Relaxed structures from a DFT study of the Ge vacancy at the 30° Shockley partial in Ge (Fd-3m)

They can include metastable forms and reference structures, such as a clean host or a free molecule. Learned potentials proposed many of the starting structures, and made any amorphous part.

The defect in the perfect supercell (Ge575, charge -3, net moment 1 μB), relaxed in r2SCAN:
575
Lattice="20.8635 -19.6703 0 20.8635 19.6703 0 0 0 16.0607" pbc="T T T"
Ge 20.863 -17.216 -0.001
Ge 23.18 -16.393 0
Ge 16.227 -13.939 0.001
Ge 23.186 -13.933 0.001
Ge 18.545 -13.115 0
Ge 25.503 -13.111 -0.001
Ge 11.589 -10.658 0
Ge 18.548 -10.656 0.001
Ge 25.51 -10.651 0.001
Ge 13.908 -9.836 0
Ge 20.867 -9.835 0.001
Ge 13.91 -7.377 0
Ge 20.871 -7.376 0
Ge 9.269 -6.557 0
Ge 16.229 -6.556 0
Ge 23.192 -6.559 -0.001
Ge 9.271 -4.098 0
Ge 16.23 -4.096 0
Ge 23.192 -4.099 0
Ge 4.629 -3.28 0
Ge 11.59 -3.275 0
Ge 18.549 -3.275 0
Ge 4.635 -0.82 -0.001
Ge 11.592 -0.816 0
Ge 18.546 -0.815 -0.002
Ge 25.508 -0.825 -0.001
Ge 6.952 0.003 0
Ge 13.909 0.008 0
Ge 20.866 0.004 -0.001
Ge 34.772 2.447 0.001
Ge 6.958 2.462 0
Ge 27.821 2.45 -0.001
Ge 9.275 3.288 -0.001
Ge 23.18 3.281 -0.001
Ge 30.14 3.269 -0.001
Ge 37.089 3.272 -0.001
Ge 30.135 5.73 0
Ge 25.494 6.556 -0.001
Ge 32.453 6.553 0
Ge 27.811 9.833 -0.001
Ge 27.813 12.293 -0.002
Ge 20.856 19.665 -0.001
Ge 19.702 -16.396 2.007
Ge 19.706 -13.936 2.008
Ge 26.666 -13.929 2.007
Ge 15.067 -13.117 2.008
Ge 22.023 -13.114 2.008
Ge 15.068 -10.657 2.008
Ge 22.027 -10.654 2.009
Ge 28.99 -10.647 2.005
Ge 17.386 -9.835 2.008
Ge 24.346 -9.835 2.008
Ge 10.43 -7.377 2.007
Ge 17.39 -7.376 2.008
Ge 24.355 -7.375 2.008
Ge 31.31 -7.371 2.002
Ge 12.749 -6.556 2.008
Ge 19.709 -6.556 2.009
Ge 26.678 -6.563 2.002
Ge 33.634 -6.571 1.99
Ge 5.792 -4.099 2.007
Ge 12.751 -4.097 2.008
Ge 19.71 -4.096 2.008
Ge 26.675 -4.103 2.007
Ge 33.613 -4.114 2.001
Ge 8.111 -3.277 2.008
Ge 15.069 -3.275 2.008
Ge 22.03 -3.278 2.008
Ge 28.997 -3.293 1.999
Ge 35.934 -3.295 1.996
Ge 1.155 -0.824 2.006
Ge 8.114 -0.818 2.007
Ge 15.069 -0.815 2.007
Ge 22.026 -0.818 2.007
Ge 28.987 -0.833 2.006
Ge 35.928 -0.835 2.004
Ge 3.473 -0.001 2.008
Ge 10.432 0.005 2.008
Ge 17.387 0.009 2.005
Ge 24.347 -0.002 2.007
Ge 31.308 -0.018 2
Ge 38.245 -0.01 2.005
Ge 31.298 2.444 2.007
Ge 38.248 2.45 2.007
Ge 3.479 2.458 2.007
Ge 10.434 2.465 2.007
Ge 17.381 2.47 2.001
Ge 24.34 2.458 2.007
Ge 5.796 3.282 2.007
Ge 12.751 3.29 2.007
Ge 19.7 3.289 2.005
Ge 26.661 3.274 2.007
Ge 33.614 3.272 2.007
Ge 12.75 5.749 2.002
Ge 19.691 5.749 2
Ge 26.655 5.734 2.007
Ge 33.612 5.731 2.008
Ge 8.12 6.564 2.006
Ge 15.069 6.571 2.004
Ge 22.012 6.563 2.004
Ge 28.975 6.552 2.008
Ge 15.055 9.028 1.99
Ge 22.005 9.023 1.999
Ge 28.972 9.012 2.007
Ge 10.447 9.839 1.997
Ge 17.376 9.843 2.001
Ge 24.328 9.836 2.005
Ge 31.291 9.834 2.008
Ge 17.37 12.303 1.99
Ge 24.329 12.295 2.001
Ge 19.692 13.108 2.003
Ge 26.65 13.112 2.006
Ge 19.694 15.568 2.001
Ge 22.013 16.387 2.006
Ge 20.863 -17.216 4.015
Ge 23.181 -16.393 4.016
Ge 16.227 -13.939 4.016
Ge 23.186 -13.933 4.016
Ge 18.544 -13.116 4.016
Ge 25.503 -13.111 4.016
Ge 11.588 -10.657 4.016
Ge 18.547 -10.656 4.016
Ge 25.509 -10.651 4.016
Ge 13.907 -9.836 4.016
Ge 20.865 -9.835 4.016
Ge 27.829 -9.834 4.016
Ge 13.909 -7.377 4.016
Ge 20.871 -7.375 4.017
Ge 27.832 -7.375 4.017
Ge 9.268 -6.557 4.015
Ge 16.229 -6.556 4.016
Ge 23.193 -6.558 4.017
Ge 30.153 -6.567 4.017
Ge 9.272 -4.098 4.015
Ge 16.23 -4.096 4.015
Ge 23.192 -4.099 4.016
Ge 30.148 -4.107 4.016
Ge 37.081 -4.105 4.014
Ge 4.63 -3.28 4.015
Ge 11.59 -3.276 4.016
Ge 18.549 -3.274 4.015
Ge 25.514 -3.284 4.016
Ge 32.469 -3.292 4.016
Ge 4.635 -0.82 4.015
Ge 11.592 -0.817 4.015
Ge 18.546 -0.814 4.015
Ge 25.507 -0.824 4.016
Ge 32.457 -0.834 4.016
Ge 39.404 -0.829 4.015
Ge 6.953 0.002 4.016
Ge 13.91 0.007 4.015
Ge 20.865 0.005 4.015
Ge 27.829 -0.01 4.016
Ge 34.776 -0.012 4.015
Ge 34.771 2.448 4.015
Ge 6.957 2.462 4.015
Ge 13.909 2.466 4.015
Ge 20.858 2.465 4.014
Ge 27.82 2.45 4.016
Ge 9.275 3.286 4.016
Ge 16.228 3.287 4.014
Ge 23.179 3.281 4.014
Ge 30.14 3.268 4.017
Ge 37.089 3.272 4.015
Ge 9.279 5.745 4.015
Ge 16.221 5.745 4.014
Ge 23.172 5.741 4.014
Ge 30.135 5.729 4.016
Ge 11.597 6.567 4.015
Ge 18.539 6.566 4.014
Ge 25.493 6.556 4.015
Ge 32.452 6.554 4.016
Ge 11.594 9.027 4.015
Ge 18.531 9.025 4.013
Ge 25.489 9.016 4.014
Ge 13.916 9.84 4.011
Ge 20.852 9.838 4.013
Ge 27.81 9.834 4.015
Ge 13.902 12.299 4.018
Ge 20.855 12.297 4.013
Ge 27.812 12.293 4.014
Ge 16.225 13.105 4.011
Ge 23.174 13.111 4.014
Ge 23.175 15.57 4.015
Ge 18.538 16.382 4.015
Ge 20.858 19.665 4.015
Ge 19.702 -16.396 6.024
Ge 19.706 -13.936 6.023
Ge 26.666 -13.929 6.024
Ge 15.067 -13.117 6.023
Ge 22.024 -13.114 6.023
Ge 15.068 -10.657 6.023
Ge 22.027 -10.654 6.023
Ge 28.99 -10.647 6.026
Ge 17.386 -9.835 6.024
Ge 24.346 -9.835 6.024
Ge 10.429 -7.377 6.023
Ge 17.389 -7.376 6.024
Ge 24.356 -7.375 6.027
Ge 31.311 -7.372 6.033
Ge 12.748 -6.556 6.023
Ge 19.709 -6.556 6.024
Ge 26.681 -6.563 6.034
Ge 33.635 -6.573 6.049
Ge 5.792 -4.099 6.023
Ge 12.751 -4.097 6.023
Ge 19.709 -4.096 6.023
Ge 26.675 -4.104 6.026
Ge 33.615 -4.115 6.032
Ge 8.111 -3.277 6.023
Ge 15.069 -3.275 6.023
Ge 22.03 -3.278 6.024
Ge 28.999 -3.294 6.032
Ge 35.934 -3.295 6.034
Ge 1.156 -0.824 6.024
Ge 8.114 -0.818 6.023
Ge 15.069 -0.815 6.024
Ge 22.026 -0.818 6.023
Ge 28.988 -0.833 6.026
Ge 35.929 -0.835 6.026
Ge 3.474 -0.001 6.023
Ge 10.432 0.005 6.023
Ge 17.387 0.008 6.024
Ge 24.346 -0.002 6.024
Ge 31.309 -0.021 6.034
Ge 38.245 -0.009 6.025
Ge 31.298 2.442 6.027
Ge 3.479 2.458 6.023
Ge 10.434 2.465 6.024
Ge 17.381 2.468 6.027
Ge 24.34 2.458 6.023
Ge 38.248 2.45 6.023
Ge 5.796 3.282 6.024
Ge 12.751 3.29 6.024
Ge 19.7 3.288 6.024
Ge 26.66 3.274 6.023
Ge 33.614 3.272 6.024
Ge 12.75 5.749 6.027
Ge 19.692 5.748 6.028
Ge 26.654 5.734 6.023
Ge 33.612 5.731 6.023
Ge 8.12 6.564 6.025
Ge 15.07 6.569 6.024
Ge 22.013 6.562 6.024
Ge 28.974 6.553 6.023
Ge 15.056 9.026 6.031
Ge 22.006 9.022 6.027
Ge 28.972 9.013 6.023
Ge 10.448 9.838 6.035
Ge 17.376 9.843 6.023
Ge 24.329 9.836 6.023
Ge 31.291 9.834 6.023
Ge 17.373 12.303 6.031
Ge 24.33 12.295 6.026
Ge 19.694 13.108 6.023
Ge 26.651 13.112 6.024
Ge 19.694 15.568 6.027
Ge 22.013 16.387 6.024
Ge 20.863 -17.216 8.031
Ge 23.18 -16.393 8.031
Ge 16.227 -13.938 8.03
Ge 23.186 -13.933 8.031
Ge 18.545 -13.115 8.031
Ge 25.504 -13.111 8.032
Ge 11.588 -10.658 8.031
Ge 18.548 -10.656 8.031
Ge 25.509 -10.651 8.03
Ge 13.907 -9.836 8.031
Ge 20.867 -9.835 8.031
Ge 27.828 -9.834 8.036
Ge 13.909 -7.377 8.031
Ge 20.871 -7.375 8.031
Ge 27.858 -7.375 8.042
Ge 9.268 -6.557 8.031
Ge 16.228 -6.555 8.031
Ge 23.192 -6.558 8.033
Ge 9.271 -4.097 8.031
Ge 16.23 -4.096 8.031
Ge 23.192 -4.098 8.031
Ge 30.166 -4.12 8.039
Ge 4.63 -3.28 8.03
Ge 11.59 -3.275 8.031
Ge 18.549 -3.275 8.031
Ge 25.514 -3.284 8.034
Ge 32.467 -0.86 8.043
Ge 4.635 -0.82 8.031
Ge 11.592 -0.816 8.031
Ge 18.546 -0.815 8.032
Ge 25.507 -0.824 8.031
Ge 39.404 -0.832 8.033
Ge 6.953 0.003 8.031
Ge 13.909 0.008 8.031
Ge 20.865 0.004 8.031
Ge 27.829 -0.01 8.034
Ge 34.775 -0.011 8.036
Ge 34.772 2.448 8.03
Ge 6.958 2.462 8.031
Ge 13.908 2.468 8.033
Ge 20.859 2.464 8.032
Ge 27.82 2.45 8.031
Ge 9.275 3.287 8.031
Ge 16.223 3.301 8.034
Ge 23.18 3.281 8.031
Ge 30.14 3.269 8.033
Ge 37.089 3.273 8.031
Ge 9.282 5.747 8.033
Ge 23.173 5.741 8.032
Ge 30.134 5.73 8.031
Ge 16.209 5.764 8.048
Ge 11.597 6.578 8.036
Ge 18.53 6.577 8.034
Ge 25.494 6.556 8.031
Ge 32.453 6.553 8.031
Ge 25.491 9.016 8.031
Ge 20.839 9.843 8.033
Ge 27.811 9.834 8.031
Ge 13.93 9.86 8.047
Ge 20.835 12.302 8.046
Ge 27.812 12.293 8.031
Ge 16.214 13.086 8.048
Ge 23.161 13.111 8.033
Ge 23.175 15.57 8.033
Ge 18.529 16.379 8.036
Ge 20.857 19.665 8.032
Ge 30.195 -6.579 8.075
Ge 37.076 -4.12 8.051
Ge 32.496 -3.33 8.077
Ge 11.607 9.038 8.052
Ge 18.513 9.038 8.051
Ge 13.874 12.32 8.106
Ge 19.703 -16.394 10.039
Ge 19.707 -13.935 10.038
Ge 26.667 -13.93 10.038
Ge 15.067 -13.117 10.039
Ge 22.025 -13.113 10.039
Ge 15.068 -10.658 10.038
Ge 22.03 -10.653 10.038
Ge 28.998 -10.647 10.038
Ge 17.387 -9.836 10.039
Ge 24.349 -9.834 10.04
Ge 10.43 -7.377 10.039
Ge 17.39 -7.376 10.039
Ge 24.359 -7.375 10.04
Ge 12.749 -6.555 10.039
Ge 19.709 -6.556 10.039
Ge 26.684 -6.564 10.045
Ge 5.791 -4.098 10.039
Ge 12.75 -4.096 10.039
Ge 19.71 -4.096 10.039
Ge 26.681 -4.105 10.04
Ge 8.11 -3.277 10.038
Ge 15.069 -3.274 10.039
Ge 22.03 -3.278 10.039
Ge 29.006 -3.298 10.047
Ge 1.155 -0.825 10.04
Ge 8.114 -0.818 10.039
Ge 15.068 -0.814 10.039
Ge 22.026 -0.818 10.039
Ge 28.991 -0.838 10.04
Ge 35.932 -0.843 10.038
Ge 3.472 -0.002 10.038
Ge 10.431 0.007 10.038
Ge 17.386 0.011 10.039
Ge 24.347 -0.002 10.039
Ge 31.311 -0.021 10.045
Ge 38.245 -0.009 10.041
Ge 31.299 2.441 10.04
Ge 38.25 2.45 10.038
Ge 3.479 2.458 10.039
Ge 10.435 2.467 10.04
Ge 17.38 2.472 10.04
Ge 24.34 2.458 10.038
Ge 5.795 3.281 10.039
Ge 12.75 3.297 10.038
Ge 19.699 3.291 10.038
Ge 26.661 3.274 10.039
Ge 33.615 3.27 10.039
Ge 26.655 5.734 10.038
Ge 33.613 5.73 10.038
Ge 12.753 5.756 10.047
Ge 19.689 5.751 10.041
Ge 8.119 6.565 10.041
Ge 15.053 6.627 10.05
Ge 22.011 6.565 10.038
Ge 28.975 6.553 10.039
Ge 22.003 9.025 10.041
Ge 28.973 9.013 10.039
Ge 24.326 9.836 10.038
Ge 31.292 9.834 10.039
Ge 17.329 9.879 10.043
Ge 24.327 12.296 10.039
Ge 19.638 13.105 10.047
Ge 26.648 13.113 10.039
Ge 19.691 15.564 10.046
Ge 22.008 16.386 10.038
Ge 31.447 -7.361 10.067
Ge 33.653 -4.248 10.069
Ge 35.926 -3.299 10.069
Ge 14.991 9.101 10.136
Ge 10.446 9.85 10.068
Ge 17.288 12.342 10.137
Ge 33.878 -6.75 10.366
Ge 20.867 -17.213 12.046
Ge 23.182 -16.389 12.046
Ge 16.228 -13.939 12.046
Ge 23.189 -13.931 12.046
Ge 18.546 -13.115 12.046
Ge 25.506 -13.109 12.046
Ge 11.589 -10.658 12.046
Ge 18.549 -10.656 12.046
Ge 25.515 -10.65 12.046
Ge 13.908 -9.836 12.046
Ge 20.867 -9.835 12.046
Ge 27.833 -9.833 12.046
Ge 13.91 -7.377 12.046
Ge 20.872 -7.376 12.046
Ge 27.863 -7.374 12.048
Ge 9.268 -6.556 12.046
Ge 16.229 -6.555 12.046
Ge 23.193 -6.559 12.047
Ge 37.093 -4.19 12.045
Ge 9.271 -4.097 12.046
Ge 16.23 -4.096 12.046
Ge 23.193 -4.099 12.046
Ge 30.179 -4.128 12.046
Ge 4.627 -3.281 12.046
Ge 11.59 -3.274 12.046
Ge 18.549 -3.274 12.046
Ge 25.515 -3.285 12.046
Ge 32.469 -0.863 12.047
Ge 4.633 -0.823 12.046
Ge 11.591 -0.814 12.046
Ge 18.546 -0.814 12.045
Ge 25.509 -0.825 12.046
Ge 39.407 -0.833 12.045
Ge 6.95 0 12.046
Ge 13.909 0.011 12.046
Ge 20.865 0.005 12.045
Ge 27.83 -0.011 12.046
Ge 34.777 -0.015 12.046
Ge 41.72 -0.001 12.046
Ge 27.822 2.449 12.046
Ge 34.774 2.444 12.046
Ge 6.956 2.458 12.046
Ge 13.908 2.471 12.046
Ge 20.859 2.465 12.045
Ge 9.27 3.287 12.046
Ge 16.222 3.304 12.045
Ge 23.18 3.282 12.045
Ge 30.141 3.268 12.046
Ge 37.09 3.272 12.046
Ge 9.283 5.745 12.046
Ge 23.172 5.742 12.045
Ge 30.136 5.729 12.046
Ge 16.206 5.767 12.044
Ge 11.591 6.59 12.046
Ge 18.527 6.585 12.044
Ge 25.493 6.557 12.045
Ge 32.453 6.553 12.046
Ge 11.672 9.046 12.046
Ge 18.503 9.046 12.042
Ge 25.49 9.017 12.045
Ge 20.831 9.845 12.044
Ge 27.811 9.834 12.046
Ge 13.828 10.299 12.033
Ge 20.831 12.305 12.044
Ge 27.812 12.294 12.045
Ge 15.772 13.028 12.033
Ge 23.157 13.11 12.045
Ge 23.172 15.569 12.045
Ge 18.516 16.38 12.045
Ge 30.2 -6.591 12.051
Ge 32.51 -3.328 12.05
Ge 33.878 -6.752 13.715
Ge 14.987 9.111 13.943
Ge 17.277 12.343 13.943
Ge 31.31 -9.814 14.023
Ge 31.447 -7.353 14.037
Ge 33.646 -4.253 14.033
Ge 29.005 -3.298 14.045
Ge 35.92 -3.303 14.021
Ge 31.311 -0.021 14.05
Ge 38.243 -0.01 14.05
Ge 17.38 2.471 14.05
Ge 12.752 5.755 14.045
Ge 19.689 5.752 14.047
Ge 15.049 6.633 14.035
Ge 22.003 9.025 14.047
Ge 17.328 9.879 14.039
Ge 24.327 12.296 14.05
Ge 19.631 13.107 14.036
Ge 19.691 15.565 14.044
Ge 19.703 -16.394 14.053
Ge 19.707 -13.936 14.054
Ge 26.668 -13.93 14.054
Ge 15.068 -13.117 14.053
Ge 22.025 -13.113 14.053
Ge 15.069 -10.658 14.054
Ge 22.03 -10.654 14.054
Ge 29 -10.645 14.054
Ge 17.387 -9.836 14.054
Ge 24.348 -9.835 14.053
Ge 10.43 -7.377 14.053
Ge 17.39 -7.376 14.053
Ge 24.359 -7.375 14.053
Ge 12.749 -6.556 14.053
Ge 19.709 -6.556 14.054
Ge 26.683 -6.565 14.05
Ge 5.791 -4.099 14.053
Ge 12.751 -4.096 14.053
Ge 19.71 -4.096 14.053
Ge 26.681 -4.105 14.052
Ge 8.11 -3.277 14.053
Ge 15.069 -3.274 14.053
Ge 22.03 -3.278 14.053
Ge 1.155 -0.824 14.051
Ge 8.113 -0.818 14.053
Ge 15.068 -0.814 14.053
Ge 22.026 -0.819 14.053
Ge 28.991 -0.837 14.052
Ge 35.931 -0.846 14.053
Ge 3.471 -0.001 14.053
Ge 10.431 0.007 14.054
Ge 17.386 0.011 14.052
Ge 24.347 -0.002 14.052
Ge 31.3 2.441 14.053
Ge 38.25 2.449 14.053
Ge 3.479 2.458 14.053
Ge 10.434 2.467 14.052
Ge 24.34 2.458 14.052
Ge 5.795 3.281 14.053
Ge 12.75 3.296 14.053
Ge 19.699 3.291 14.052
Ge 26.661 3.274 14.052
Ge 33.615 3.27 14.053
Ge 26.655 5.734 14.052
Ge 33.613 5.73 14.053
Ge 8.119 6.566 14.051
Ge 22.011 6.565 14.051
Ge 28.975 6.553 14.053
Ge 28.973 9.013 14.053
Ge 24.326 9.836 14.052
Ge 31.292 9.834 14.053
Ge 26.648 13.112 14.053
Ge 22.008 16.387 14.053
Ge 30.189 -6.578 16.023
Ge 37.074 -4.12 16.039
Ge 32.493 -3.325 16.019
Ge 16.207 5.768 16.038
Ge 11.605 9.039 16.039
Ge 18.511 9.04 16.034
Ge 13.926 9.867 16.037
Ge 13.86 12.329 15.987
Ge 20.83 12.302 16.038
Ge 16.204 13.086 16.035
Ge 27.828 -9.833 16.055
Ge 27.855 -7.374 16.056
Ge 30.165 -4.118 16.055
Ge 25.514 -3.284 16.058
Ge 32.465 -0.858 16.054
Ge 39.403 -0.832 16.057
Ge 27.829 -0.01 16.058
Ge 34.774 -0.012 16.055
Ge 13.908 2.468 16.058
Ge 20.859 2.464 16.058
Ge 16.221 3.303 16.054
Ge 9.282 5.747 16.058
Ge 23.173 5.741 16.057
Ge 11.597 6.579 16.055
Ge 18.529 6.578 16.053
Ge 25.491 9.016 16.058
Ge 20.838 9.844 16.053
Ge 23.158 13.111 16.055
Ge 23.174 15.57 16.058
Ge 18.527 16.378 16.053
